Relaxed point defects in PbO2 (Pa-3)

Each is one defect in a periodic cell, named by the atoms that it adds and removes. Nearby atoms may have rearranged, and its site needn't be the most stable one. Unless it was free, the lattice is the bulk crystal's, which may come from another functional.

One O vacancy (O31Pb16), relaxed in r2SCAN:
47
Lattice="5.3668 -5.3668 -5.3668 5.3668 5.3668 -5.3668 5.3668 5.3668 5.3668" pbc="T T T"
Pb 10.706 2.646 -7.847
O 9.808 0.837 -7.097
O 7.172 0.913 -6.292
O 6.213 3.56 -6.169
O 11.602 3.681 -6.188
Pb 8.013 -2.481 -5.394
Pb 8.047 2.681 -5.365
Pb 13.425 2.741 -5.365
Pb 5.462 0.079 -5.219
O 9.048 -0.821 -4.499
O 9.808 1.805 -4.453
O 9.003 4.441 -4.53
O 14.294 4.565 -4.52
O 4.599 -3.53 -4.387
O 4.423 1.85 -4.39
O 6.529 -1.297 -3.666
O 7 1.611 -3.694
O 11.647 4.442 -3.562
O 6.346 4.599 -3.53
Pb 8.108 0.002 -2.675
Pb 10.735 2.68 -2.686
Pb 8.253 5.339 -2.721
Pb 13.414 5.368 -2.687
Pb 2.729 0.055 -2.617
Pb 5.422 2.749 -2.638
Pb 10.736 8.058 -2.626
O 3.454 -1.875 -1.881
O 3.491 3.486 -1.913
O 8.852 3.454 -1.875
O 9.932 0.847 -1.806
O 4.584 0.857 -1.783
O 9.912 6.235 -1.686
O 7.068 6.529 -1.297
O 7.217 0.976 -0.944
O 11.571 3.636 -0.926
O 1.837 0.979 -0.768
O 6.224 3.584 -0.783
Pb 0.021 0.021 0.021
Pb 5.446 0.147 0.095
Pb 8.116 2.729 0.055
Pb 5.514 5.462 0.079
O 8.95 4.584 0.857
O 4.07 1.701 1.163
O 6.978 1.673 1.633
O 7.039 7 1.611
O 6.343 4.423 1.85
O 3.522 3.522 3.522

One Pb vacancy (O32Pb15), relaxed in r2SCAN:
47
Lattice="5.3668 -5.3668 -5.3668 5.3668 5.3668 -5.3668 5.3668 5.3668 5.3668" pbc="T T T"
O 9.261 1.587 -9.07
Pb 10.899 2.4 -7.984
Pb 8.004 0.203 -7.904
O 14.147 3.425 -7.296
O 6.975 1.91 -6.889
O 6.745 -0.99 -6.462
O 9.576 1.323 -6.399
O 11.524 3.598 -6.259
Pb 8.111 -2.614 -5.665
Pb 13.313 2.704 -5.41
Pb 8.189 2.638 -5.187
O 15.04 4.43 -4.753
O 9.001 -1.011 -4.575
O 6.682 1.276 -4.231
O 11.995 1.342 -4.237
O 6.891 -3.735 -4.135
O 9.71 4.249 -3.98
O 7 3.89 -3.749
O 12.517 3.926 -3.744
O 9.289 1.558 -3.586
O 6.087 -1.121 -3.54
Pb 8.148 5.569 -3.07
Pb 7.992 -0.112 -2.904
Pb 5.527 2.651 -2.776
Pb 10.897 2.803 -2.765
Pb 10.665 7.873 -2.734
O 4.039 4.015 -1.891
O 9.731 6.201 -1.691
O 4.275 1.277 -1.645
O 12.27 1.579 -1.59
O 6.894 6.355 -1.495
O 7.001 1.066 -1.444
O 9.584 3.412 -1.189
O 3.374 -1.097 -1.098
O 9.68 0.58 -0.986
O 6.408 3.52 -0.802
O 10.393 -0.265 -0.274
Pb 5.337 0.073 -0.172
Pb 8.117 2.447 0.01
Pb 5.482 5.251 0.015
Pb 10.521 5.261 0.11
O 4.102 1.58 1.01
O 8.726 4.389 1.022
O 9.429 7.052 1.087
O 6.666 1.245 1.24
O 6.088 4.347 2.078
Pb 7.933 5.452 2.648
